Relaxed structures from a DFT study of these cases:
- H2O adsorbed on a full inhibitor layer of hexafluoroacetylacetone (enol) (bound by Hhfac → C5HO2F6* + ½ H2; 2.7 per nm²) on bare Cu(111)
- the reaction C5HF6O2* + H2O → Hhfac + OH* at a full inhibitor layer of hexafluoroacetylacetone (enol) (bound by Hhfac → C5HO2F6* + ½ H2; 2.7 per nm²) on bare Cu(111)

They can include metastable forms and reference structures, such as a clean host or a free molecule. Learned potentials proposed many of the starting structures, and made any amorphous part.

A slab (C20Cu108F24H6O9), relaxed in r2SCAN+rVV10 with the first 54 atoms held:
167
Lattice="13.0813 0 0 -6.5407 11.3288 0 0 0 27.5" pbc="T T F"
Cu 2.907 0 6
Cu 7.267 0 6
Cu 11.628 0 6
Cu 0.727 1.259 6
Cu 5.087 1.259 6
Cu 9.448 1.259 6
Cu -1.454 2.518 6
Cu 2.907 2.518 6
Cu 7.267 2.518 6
Cu 0.727 3.776 6
Cu 5.087 3.776 6
Cu 9.448 3.776 6
Cu -1.454 5.035 6
Cu 2.907 5.035 6
Cu 7.267 5.035 6
Cu -3.634 6.294 6
Cu 0.727 6.294 6
Cu 5.087 6.294 6
Cu -1.454 7.553 6
Cu 2.907 7.553 6
Cu 7.267 7.553 6
Cu -3.634 8.811 6
Cu 0.727 8.811 6
Cu 5.087 8.811 6
Cu -5.814 10.07 6
Cu -1.453 10.07 6
Cu 2.907 10.07 6
Cu 1.454 0 8.055
Cu 5.814 0 8.055
Cu 10.174 0 8.055
Cu -0.727 1.259 8.055
Cu 3.634 1.259 8.055
Cu 7.994 1.259 8.055
Cu 1.454 2.518 8.055
Cu 5.814 2.518 8.055
Cu 10.174 2.518 8.055
Cu -0.727 3.776 8.055
Cu 3.634 3.776 8.055
Cu 7.994 3.776 8.055
Cu -2.907 5.035 8.055
Cu 1.454 5.035 8.055
Cu 5.814 5.035 8.055
Cu -0.727 6.294 8.055
Cu 3.634 6.294 8.055
Cu 7.994 6.294 8.055
Cu -2.907 7.553 8.055
Cu 1.454 7.553 8.055
Cu 5.814 7.553 8.055
Cu -5.087 8.811 8.055
Cu -0.727 8.811 8.055
Cu 3.634 8.811 8.055
Cu -2.907 10.07 8.055
Cu 1.454 10.07 8.055
Cu 5.814 10.07 8.055
Cu 2.177 1.243 10.099
Cu 6.524 1.245 10.14
Cu 10.904 1.236 10.084
Cu 0.01 2.497 10.094
Cu 4.356 2.481 10.111
Cu 8.709 2.525 10.111
Cu 2.177 3.762 10.083
Cu 6.524 3.764 10.088
Cu 10.881 3.765 10.099
Cu -0.012 5.021 10.068
Cu 4.349 5.022 10.078
Cu 8.71 5.004 10.115
Cu -2.192 6.277 10.076
Cu 2.182 6.294 10.104
Cu 6.531 6.271 10.102
Cu 8.706 7.54 10.07
Cu 0 7.554 10.096
Cu 4.337 7.556 10.131
Cu -2.18 8.804 10.081
Cu 2.163 8.793 10.131
Cu 6.527 8.794 10.092
Cu -4.378 10.065 10.104
Cu 0.001 10.061 10.139
Cu 4.369 10.057 10.107
Cu -2.183 11.312 10.146
Cu 2.168 11.315 10.085
Cu 6.528 11.317 10.141
Cu 7.312 0.021 12.143
Cu 9.467 1.29 12.052
Cu -1.426 2.519 12.079
Cu 2.888 2.55 12.112
Cu 7.255 2.521 12.118
Cu 0.718 3.787 12.099
Cu 5.038 3.775 12.096
Cu -1.435 5.037 12.115
Cu 2.889 5.016 12.132
Cu 7.249 5.043 12.141
Cu 0.711 6.241 12.089
Cu 5.062 6.259 12.104
Cu 9.443 6.297 12.093
Cu -1.484 7.491 12.076
Cu 7.282 7.503 12.108
Cu -3.658 8.775 12.085
Cu -1.506 10.048 12.144
Cu 7.267 10.035 12.13
Cu 2.92 10.062 12.076
Cu -3.657 11.276 12.15
Cu 11.623 0.009 12.184
Cu 0.701 1.266 12.161
Cu 5.034 1.262 12.226
Cu 9.477 3.791 12.21
Cu 2.901 7.5 12.233
Cu 0.748 8.761 12.176
Cu 5.065 8.762 12.151
O 2.026 1.116 13.84
O -0.572 9.141 13.791
O 7.146 3.754 13.897
O 6.135 9.076 13.899
O 4.036 11.228 14.035
O 2.128 8.218 14.106
O 7.445 0.103 14.176
O 10.044 3.832 14.154
H 6.537 0.428 14.407
O 4.971 0.97 14.404
H 8.054 0.783 14.495
F -0.293 1.749 14.928
C 2.078 1.511 15.045
C 7.263 4.359 15.01
F 5.583 6.004 14.956
C -0.657 8.659 14.962
F -2.717 7.565 15.074
C 6.073 9.309 15.14
F -2.762 9.73 15.149
C 9.707 4.373 15.233
C 1.627 7.795 15.181
F 4.95 3.97 15.346
F 2.812 5.766 15.311
F 7.78 7.673 15.32
C 4.278 11.006 15.252
C 4.481 1.206 15.54
F 0.889 3.479 15.487
F -1.185 5.25 15.458
C -2.068 8.654 15.546
C 0.797 2.143 15.605
C 5.93 4.854 15.58
F 9.364 1.51 15.708
C 8.422 4.666 15.702
C 0.344 8.029 15.681
C 5.222 10.162 15.826
C 3.17 1.508 15.898
C 2.542 6.882 16.011
C 7.095 8.576 16.019
C -2.189 4.703 16.157
C 9.941 0.427 16.271
F 3.704 7.496 16.277
F 6.607 1.84 16.4
F -5.106 9.455 16.542
C 5.502 1.123 16.691
F -1.727 3.574 16.724
H 8.327 5.17 16.651
H 0.091 7.63 16.651
F 2.414 10.961 16.72
F -0.647 11.172 16.847
H 2.99 1.789 16.924
F 0.605 1.851 16.896
F 5.963 5.095 16.892
F -2.096 8.602 16.877
H 5.302 10.168 16.905
F 6.507 7.948 17.049
F -2.506 5.548 17.148
F 2.006 6.507 17.178
F 10.636 0.85 17.329
F 5.039 1.556 17.864

A slab (C20Cu108F24H6O9), relaxed in r2SCAN+rVV10 with the first 54 atoms held:
167
Lattice="13.0813 0 0 -6.5407 11.3288 0 0 0 27.5" pbc="T T F"
Cu 2.907 0 6
Cu 7.267 0 6
Cu 11.628 0 6
Cu 0.727 1.259 6
Cu 5.087 1.259 6
Cu 9.448 1.259 6
Cu -1.454 2.518 6
Cu 2.907 2.518 6
Cu 7.267 2.518 6
Cu 0.727 3.776 6
Cu 5.087 3.776 6
Cu 9.448 3.776 6
Cu -1.454 5.035 6
Cu 2.907 5.035 6
Cu 7.267 5.035 6
Cu -3.634 6.294 6
Cu 0.727 6.294 6
Cu 5.087 6.294 6
Cu -1.454 7.553 6
Cu 2.907 7.553 6
Cu 7.267 7.553 6
Cu -3.634 8.811 6
Cu 0.727 8.811 6
Cu 5.087 8.811 6
Cu -5.814 10.07 6
Cu -1.453 10.07 6
Cu 2.907 10.07 6
Cu 1.454 0 8.055
Cu 5.814 0 8.055
Cu 10.174 0 8.055
Cu -0.727 1.259 8.055
Cu 3.634 1.259 8.055
Cu 7.994 1.259 8.055
Cu 1.454 2.518 8.055
Cu 5.814 2.518 8.055
Cu 10.174 2.518 8.055
Cu -0.727 3.776 8.055
Cu 3.634 3.776 8.055
Cu 7.994 3.776 8.055
Cu -2.907 5.035 8.055
Cu 1.454 5.035 8.055
Cu 5.814 5.035 8.055
Cu -0.727 6.294 8.055
Cu 3.634 6.294 8.055
Cu 7.994 6.294 8.055
Cu -2.907 7.553 8.055
Cu 1.454 7.553 8.055
Cu 5.814 7.553 8.055
Cu -5.087 8.811 8.055
Cu -0.727 8.811 8.055
Cu 3.634 8.811 8.055
Cu -2.907 10.07 8.055
Cu 1.454 10.07 8.055
Cu 5.814 10.07 8.055
Cu 2.178 1.243 10.097
Cu 6.521 1.243 10.143
Cu 10.892 1.237 10.103
Cu 0.008 2.495 10.093
Cu 4.366 2.481 10.113
Cu 8.718 2.511 10.143
Cu 2.175 3.765 10.075
Cu 6.527 3.761 10.093
Cu 10.879 3.768 10.097
Cu -0.014 5.021 10.075
Cu 4.349 5.021 10.085
Cu 8.705 5.002 10.111
Cu -2.191 6.276 10.08
Cu 2.173 6.28 10.086
Cu 6.53 6.264 10.097
Cu -0.004 7.549 10.098
Cu 8.709 7.541 10.062
Cu 4.352 7.555 10.103
Cu -2.179 8.805 10.082
Cu 2.154 8.796 10.107
Cu 6.526 8.8 10.09
Cu -4.382 10.07 10.112
Cu -0.005 10.063 10.131
Cu 4.366 10.062 10.104
Cu 2.172 11.322 10.1
Cu 6.526 11.318 10.142
Cu -2.186 11.313 10.157
Cu 7.293 0.008 12.13
Cu 9.454 1.278 12.143
Cu -1.421 2.534 12.07
Cu 7.245 2.52 12.128
Cu 2.893 2.563 12.084
Cu 0.728 3.792 12.102
Cu 5.04 3.783 12.112
Cu -1.428 5.041 12.118
Cu 2.888 5.027 12.139
Cu 7.245 5.049 12.144
Cu -3.641 6.304 12.078
Cu 0.728 6.255 12.113
Cu 5.056 6.275 12.11
Cu -1.477 7.494 12.084
Cu 2.894 7.504 12.138
Cu 7.274 7.504 12.084
Cu 5.052 8.747 12.15
Cu -3.66 8.775 12.078
Cu -1.51 10.042 12.148
Cu 2.903 10.006 12.072
Cu 7.275 10.016 12.139
Cu 11.619 0.009 12.17
Cu 0.712 1.281 12.155
Cu 9.466 3.792 12.2
Cu 0.743 8.745 12.174
Cu -3.659 11.302 12.162
Cu 5.029 1.272 12.255
O -0.635 9.144 13.818
O 6.065 9.555 13.834
O 1.895 0.89 13.893
O 7.08 3.972 13.917
O 10.499 0.238 13.952
O 7.531 0.062 14.123
O 10.008 4.017 14.116
H 6.63 0.269 14.447
O 4.98 0.94 14.352
H 1.243 10.489 14.423
O 2.09 8.935 14.617
F -0.314 1.92 14.843
F -2.84 7.556 14.949
C 2.033 1.503 14.993
C 7.233 4.593 15.017
F 5.541 6.233 14.974
C -0.792 8.707 15.009
F -2.921 9.722 15.025
C 5.947 9.691 15.092
C 9.688 4.564 15.197
C 4.109 11.321 15.179
F 7.696 8.094 15.251
F -1.168 5.358 15.399
F 2.687 6.158 15.408
C 4.475 1.286 15.454
F 4.932 4.212 15.457
C 1.55 8.215 15.482
C -2.243 8.654 15.472
F 9.189 1.816 15.619
C 0.782 2.194 15.567
F 0.954 3.525 15.56
C 5.918 5.104 15.623
C 8.414 4.895 15.675
C 3.17 1.644 15.777
C 0.185 8.193 15.833
C 5.019 10.449 15.776
C 6.992 8.979 15.961
C -2.186 4.848 16.109
C 9.752 0.75 16.174
C 2.473 7.221 16.209
F 6.573 1.997 16.318
F 3.659 7.768 16.49
F -5.23 9.883 16.472
C 5.483 1.275 16.616
H 8.348 5.409 16.622
F 2.24 11.267 16.64
F -1.758 3.702 16.663
H -0.116 7.706 16.748
F 5.889 -0.001 16.813
F 0.542 1.813 16.828
H 3.018 2.068 16.759
F -2.377 8.598 16.796
F 6.002 5.393 16.922
H 5.037 10.407 16.856
F 6.432 8.335 16.993
F -2.458 5.701 17.107
F 10.457 1.158 17.242
F 1.948 6.765 17.355
F 4.996 1.729 17.772

A slab (C20Cu108F24H4O8), relaxed in r2SCAN+rVV10 with the first 54 atoms held:
164
Lattice="13.0813 0 0 -6.5407 11.3288 0 0 0 27.5" pbc="T T F"
Cu 2.907 0 6
Cu 7.267 0 6
Cu 11.628 0 6
Cu 0.727 1.259 6
Cu 5.087 1.259 6
Cu 9.448 1.259 6
Cu -1.454 2.518 6
Cu 2.907 2.518 6
Cu 7.267 2.518 6
Cu 0.727 3.776 6
Cu 5.087 3.776 6
Cu 9.448 3.776 6
Cu -1.454 5.035 6
Cu 2.907 5.035 6
Cu 7.267 5.035 6
Cu -3.634 6.294 6
Cu 0.727 6.294 6
Cu 5.087 6.294 6
Cu -1.454 7.553 6
Cu 2.907 7.553 6
Cu 7.267 7.553 6
Cu -3.634 8.811 6
Cu 0.727 8.811 6
Cu 5.087 8.811 6
Cu -5.814 10.07 6
Cu -1.453 10.07 6
Cu 2.907 10.07 6
Cu 1.454 0 8.055
Cu 5.814 0 8.055
Cu 10.174 0 8.055
Cu -0.727 1.259 8.055
Cu 3.634 1.259 8.055
Cu 7.994 1.259 8.055
Cu 1.454 2.518 8.055
Cu 5.814 2.518 8.055
Cu 10.174 2.518 8.055
Cu -0.727 3.776 8.055
Cu 3.634 3.776 8.055
Cu 7.994 3.776 8.055
Cu -2.907 5.035 8.055
Cu 1.454 5.035 8.055
Cu 5.814 5.035 8.055
Cu -0.727 6.294 8.055
Cu 3.634 6.294 8.055
Cu 7.994 6.294 8.055
Cu -2.907 7.553 8.055
Cu 1.454 7.553 8.055
Cu 5.814 7.553 8.055
Cu -5.087 8.811 8.055
Cu -0.727 8.811 8.055
Cu 3.634 8.811 8.055
Cu -2.907 10.07 8.055
Cu 1.454 10.07 8.055
Cu 5.814 10.07 8.055
Cu 2.184 1.242 10.095
Cu 10.891 1.238 10.09
Cu 6.514 1.261 10.119
Cu 0.005 2.497 10.089
Cu 4.357 2.486 10.127
Cu 8.714 2.52 10.124
Cu 2.177 3.756 10.089
Cu 6.529 3.766 10.098
Cu 10.879 3.768 10.098
Cu -0.012 5.02 10.069
Cu 4.351 5.02 10.081
Cu 8.708 5.006 10.116
Cu -2.194 6.276 10.07
Cu 2.179 6.295 10.1
Cu 6.532 6.27 10.099
Cu 8.711 7.542 10.067
Cu 0.002 7.555 10.099
Cu 4.333 7.557 10.135
Cu -2.18 8.81 10.09
Cu 2.163 8.8 10.145
Cu 6.524 8.795 10.09
Cu -0.008 10.047 10.118
Cu -4.369 10.064 10.101
Cu 4.363 10.052 10.105
Cu 2.176 11.315 10.078
Cu 6.534 11.315 10.122
Cu -2.173 11.318 10.158
Cu 7.269 0.016 12.069
Cu 11.667 0.017 12.132
Cu 0.703 1.265 12.137
Cu 9.429 1.277 12.103
Cu -1.439 2.517 12.078
Cu 7.261 2.499 12.136
Cu 2.896 2.552 12.125
Cu 0.706 3.79 12.097
Cu 5.049 3.788 12.11
Cu -1.446 5.036 12.112
Cu 2.887 5.021 12.117
Cu 7.255 5.043 12.146
Cu 0.698 6.25 12.086
Cu -3.633 6.296 12.092
Cu 5.062 6.272 12.102
Cu -1.48 7.494 12.072
Cu 7.29 7.507 12.092
Cu -3.649 8.768 12.099
Cu 7.284 10.03 12.12
Cu 2.886 10.058 12.097
Cu -3.641 11.26 12.143
Cu 9.464 3.783 12.207
Cu 2.889 7.504 12.23
Cu 0.714 8.779 12.203
Cu 5.08 8.759 12.156
Cu -1.488 10.029 12.176
Cu 5.072 1.262 12.256
O 2.116 1.241 13.724
O 3.792 11.016 13.725
O 6.98 4.008 13.922
O -0.523 9.477 13.928
O 6.002 9.185 13.957
O 1.998 8.148 14.097
O 9.92 3.815 14.157
O 5.038 1.2 14.282
F 5.466 6.226 14.886
C 2.135 1.575 14.964
F 0.518 3.258 15.031
C 7.185 4.621 15.018
F 2.603 5.619 15.012
C -0.718 8.83 14.995
C 3.731 10.748 14.977
F 1.427 11.2 14.98
F -0.209 1.215 15.082
C 1.44 7.672 15.129
F -2.808 7.757 15.08
F -2.826 9.923 15.144
C 9.633 4.432 15.209
C 5.755 9.395 15.173
C 4.557 1.403 15.411
F -1.242 5.262 15.371
C 0.78 2.022 15.506
C -2.149 8.844 15.549
C 5.907 5.189 15.643
C 0.191 8.003 15.648
C 9.099 0.104 15.667
F 9.306 1.431 15.679
F 4.934 4.266 15.654
C 8.383 4.856 15.67
F 7.615 7.998 15.663
C 4.629 10.017 15.723
C 3.223 1.636 15.797
C 2.24 6.59 15.868
C -2.229 4.716 16.102
F 6.711 1.982 16.245
C 6.865 8.988 16.15
F 3.36 7.117 16.393
F -5.404 10.048 16.361
H -0.136 7.508 16.549
C 5.58 1.348 16.566
F -1.768 3.571 16.629
H 8.348 5.394 16.605
F 5.883 0.059 16.824
H 3.041 1.884 16.831
F 0.729 2.071 16.836
H 4.494 9.98 16.794
F 6.062 5.641 16.887
F 1.56 6.013 16.866
F -2.192 8.795 16.882
F 2.37 11.026 16.925
F -2.488 5.554 17.116
F 6.385 8.605 17.338
F 5.125 1.887 17.705

A slab (C15Cu108F18H4O7), relaxed in r2SCAN+rVV10 with the first 54 atoms held:
152
Lattice="13.0813 0 0 -6.5407 11.3288 0 0 0 27.5" pbc="T T F"
Cu 2.907 0 6
Cu 7.267 0 6
Cu 11.628 0 6
Cu 0.727 1.259 6
Cu 5.087 1.259 6
Cu 9.448 1.259 6
Cu -1.454 2.518 6
Cu 2.907 2.518 6
Cu 7.267 2.518 6
Cu 0.727 3.776 6
Cu 5.087 3.776 6
Cu 9.448 3.776 6
Cu -1.454 5.035 6
Cu 2.907 5.035 6
Cu 7.267 5.035 6
Cu -3.634 6.294 6
Cu 0.727 6.294 6
Cu 5.087 6.294 6
Cu -1.454 7.553 6
Cu 2.907 7.553 6
Cu 7.267 7.553 6
Cu -3.634 8.811 6
Cu 0.727 8.811 6
Cu 5.087 8.811 6
Cu -5.814 10.07 6
Cu -1.453 10.07 6
Cu 2.907 10.07 6
Cu 1.454 0 8.055
Cu 5.814 0 8.055
Cu 10.174 0 8.055
Cu -0.727 1.259 8.055
Cu 3.634 1.259 8.055
Cu 7.994 1.259 8.055
Cu 1.454 2.518 8.055
Cu 5.814 2.518 8.055
Cu 10.174 2.518 8.055
Cu -0.727 3.776 8.055
Cu 3.634 3.776 8.055
Cu 7.994 3.776 8.055
Cu -2.907 5.035 8.055
Cu 1.454 5.035 8.055
Cu 5.814 5.035 8.055
Cu -0.727 6.294 8.055
Cu 3.634 6.294 8.055
Cu 7.994 6.294 8.055
Cu -2.907 7.553 8.055
Cu 1.454 7.553 8.055
Cu 5.814 7.553 8.055
Cu -5.087 8.811 8.055
Cu -0.727 8.811 8.055
Cu 3.634 8.811 8.055
Cu -2.907 10.07 8.055
Cu 1.454 10.07 8.055
Cu 5.814 10.07 8.055
Cu 2.185 1.247 10.095
Cu 6.528 1.239 10.146
Cu 10.9 1.243 10.098
Cu 0.005 2.5 10.086
Cu 4.365 2.495 10.144
Cu 8.72 2.508 10.13
Cu 2.178 3.758 10.09
Cu 6.531 3.764 10.096
Cu 10.875 3.772 10.098
Cu -0.016 5.028 10.07
Cu 4.358 5.011 10.102
Cu 8.706 5.01 10.114
Cu -2.194 6.28 10.079
Cu 2.163 6.28 10.077
Cu 6.532 6.274 10.096
Cu 4.346 7.537 10.067
Cu 8.71 7.539 10.078
Cu -0.005 7.556 10.116
Cu -2.191 8.795 10.079
Cu 2.162 8.806 10.102
Cu 6.545 8.811 10.097
Cu -4.382 10.062 10.127
Cu -0.001 10.06 10.102
Cu 4.348 10.067 10.12
Cu -2.189 11.323 10.114
Cu 2.179 11.315 10.112
Cu 6.54 11.315 10.141
Cu 7.242 0.03 12.148
Cu 0.706 1.306 12.115
Cu 9.455 1.268 12.129
Cu 7.271 2.5 12.126
Cu -1.425 2.56 12.07
Cu 2.903 2.584 12.136
Cu 0.71 3.821 12.098
Cu 2.885 5.042 12.126
Cu -1.447 5.055 12.115
Cu 7.264 5.063 12.132
Cu -3.636 6.306 12.109
Cu 0.714 6.269 12.125
Cu 5.064 6.295 12.108
Cu -1.487 7.519 12.133
Cu 2.906 7.494 12.095
Cu 7.265 7.522 12.115
Cu 5.08 8.743 12.08
Cu -3.642 8.769 12.125
Cu -1.5 10.007 12.087
Cu -3.649 11.271 12.129
Cu 5.057 1.241 12.213
Cu 5.058 3.795 12.165
Cu 9.462 3.8 12.189
Cu 0.659 8.71 12.189
Cu 2.974 9.996 12.154
Cu 7.252 10.004 12.217
Cu 5.104 11.308 12.154
O 1.437 10.04 13.442
O 2.197 1.265 13.687
O 6.581 3.859 13.8
O 10.797 0.596 13.904
O 6.778 10.44 14.142
O 5.043 0.597 14.157
O 9.498 3.744 14.173
H 1.263 10.071 14.389
F -0.051 1.935 14.907
C 10.675 0.066 15.046
C 2.239 1.285 14.966
C 6.694 4.293 15.002
F 7.102 7.799 15.031
F 8.532 1.092 15.109
F 4.848 5.766 15.07
C 6.149 9.97 15.124
C 9.152 4.283 15.241
C 4.548 0.489 15.302
F 4.46 3.668 15.453
C 5.353 4.653 15.646
C 4.924 10.408 15.634
C 1.051 1.957 15.664
C 7.85 4.52 15.72
C 3.269 0.834 15.762
F -2.566 6.11 15.813
C 9.524 0.636 15.886
F 1.348 3.246 15.905
F -1.638 4.153 15.867
C 6.888 8.84 15.864
F -0.206 10.362 15.881
C -2.77 4.809 16.111
F -4.993 9.27 16.279
C -1.008 11.323 16.377
F 9.962 1.668 16.63
H 4.59 9.994 16.573
H 7.75 4.93 16.713
F 2.464 11.052 16.722
H 3.096 0.794 16.827
F 6.311 1.013 16.782
F 0.76 1.375 16.836
F 6.226 8.37 16.928
F 5.438 4.881 16.958
F 10.05 4.73 17.424
F -1.614 10.82 17.456

A slab (C15Cu108F18H4O7), relaxed in r2SCAN+rVV10 with the first 54 atoms held:
152
Lattice="13.0813 0 0 -6.5407 11.3288 0 0 0 27.5" pbc="T T F"
Cu 2.907 0 6
Cu 7.267 0 6
Cu 11.628 0 6
Cu 0.727 1.259 6
Cu 5.087 1.259 6
Cu 9.448 1.259 6
Cu -1.454 2.518 6
Cu 2.907 2.518 6
Cu 7.267 2.518 6
Cu 0.727 3.776 6
Cu 5.087 3.776 6
Cu 9.448 3.776 6
Cu -1.454 5.035 6
Cu 2.907 5.035 6
Cu 7.267 5.035 6
Cu -3.634 6.294 6
Cu 0.727 6.294 6
Cu 5.087 6.294 6
Cu -1.454 7.552 6
Cu 2.907 7.552 6
Cu 7.267 7.552 6
Cu -3.634 8.811 6
Cu 0.727 8.811 6
Cu 5.087 8.811 6
Cu -5.814 10.07 6
Cu -1.454 10.07 6
Cu 2.907 10.07 6
Cu 1.454 0 8.056
Cu 5.814 0 8.056
Cu 10.174 0 8.056
Cu -0.727 1.259 8.056
Cu 3.634 1.259 8.056
Cu 7.994 1.259 8.056
Cu 1.454 2.518 8.056
Cu 5.814 2.518 8.056
Cu 10.174 2.518 8.056
Cu -0.727 3.776 8.056
Cu 3.634 3.776 8.056
Cu 7.994 3.776 8.056
Cu -2.907 5.035 8.056
Cu 1.454 5.035 8.056
Cu 5.814 5.035 8.056
Cu -0.727 6.294 8.056
Cu 3.634 6.294 8.056
Cu 7.994 6.294 8.056
Cu -2.907 7.552 8.056
Cu 1.454 7.552 8.056
Cu 5.814 7.552 8.056
Cu -5.087 8.811 8.056
Cu -0.727 8.811 8.056
Cu 3.634 8.811 8.056
Cu -2.907 10.07 8.056
Cu 1.454 10.07 8.056
Cu 5.814 10.07 8.056
Cu 2.183 1.249 10.092
Cu 6.538 1.239 10.128
Cu 10.901 1.243 10.099
Cu 0.004 2.502 10.086
Cu 4.357 2.5 10.127
Cu 8.721 2.513 10.126
Cu 2.175 3.759 10.095
Cu 6.531 3.767 10.096
Cu 10.877 3.771 10.1
Cu -0.015 5.026 10.073
Cu 4.357 5.013 10.099
Cu 8.706 5.011 10.116
Cu -2.193 6.28 10.079
Cu 2.165 6.279 10.08
Cu 6.533 6.273 10.098
Cu 4.347 7.54 10.067
Cu 8.711 7.537 10.074
Cu -0.002 7.553 10.115
Cu -2.183 8.807 10.102
Cu 2.162 8.806 10.102
Cu 6.543 8.809 10.099
Cu -4.384 10.06 10.122
Cu -0.009 10.059 10.12
Cu 4.348 10.069 10.127
Cu -2.19 11.311 10.108
Cu 2.18 11.311 10.109
Cu 6.537 11.312 10.143
Cu 7.258 0.047 12.146
Cu 0.702 1.304 12.112
Cu 5.072 1.264 12.143
Cu 9.46 1.273 12.12
Cu 7.267 2.495 12.128
Cu -1.425 2.555 12.078
Cu 2.902 2.575 12.146
Cu 0.712 3.809 12.109
Cu 2.886 5.035 12.131
Cu -1.444 5.051 12.116
Cu 7.263 5.066 12.14
Cu -3.638 6.304 12.108
Cu 0.716 6.261 12.127
Cu 5.061 6.291 12.104
Cu -1.485 7.51 12.129
Cu 2.907 7.491 12.097
Cu 7.259 7.522 12.115
Cu 5.075 8.745 12.084
Cu -3.66 8.759 12.112
Cu -3.677 11.281 12.103
Cu 5.054 3.789 12.161
Cu 9.46 3.794 12.186
Cu 0.667 8.701 12.184
Cu -1.506 10.006 12.151
Cu 2.971 10.002 12.159
Cu 7.239 10.006 12.222
Cu 5.096 11.313 12.172
O 1.425 10.039 13.438
O 2.336 1.201 13.717
O 6.639 3.864 13.787
O -1.7 11.175 13.891
O 10.894 0.63 13.958
O 9.558 3.854 14.166
O 6.84 10.41 14.174
H 1.279 10.064 14.391
C 2.373 1.02 14.979
C 6.73 4.176 15.029
C 10.754 0.076 15.085
F 0.177 1.92 15.069
F 4.608 5.217 15.131
F 6.553 7.58 15.053
C 6.186 9.919 15.128
C -2.15 10.967 15.062
F 8.594 1.079 15.167
F -1.277 8.778 15.209
C 9.184 4.31 15.263
F 4.716 3.1 15.587
C 3.287 0.233 15.665
C 5.367 4.273 15.716
C 4.974 10.382 15.651
C 1.307 1.779 15.773
C 7.871 4.435 15.758
C 6.827 8.683 15.789
F -4.923 8.803 15.843
C 9.614 0.659 15.934
F -1.609 4.224 15.904
F -2.588 6.156 15.894
C -1.339 9.946 15.865
F -0.064 10.382 16.016
F 1.753 3.011 16.07
C -2.76 4.843 16.157
F 10.058 1.724 16.627
H 4.625 9.949 16.577
H 3.114 0.047 16.714
H 7.751 4.751 16.783
F 2.58 11.106 16.814
F 1.002 1.163 16.925
F 5.444 4.558 17.017
F 6.381 8.453 17.029
F -1.829 9.715 17.082
F 10.054 4.722 17.465
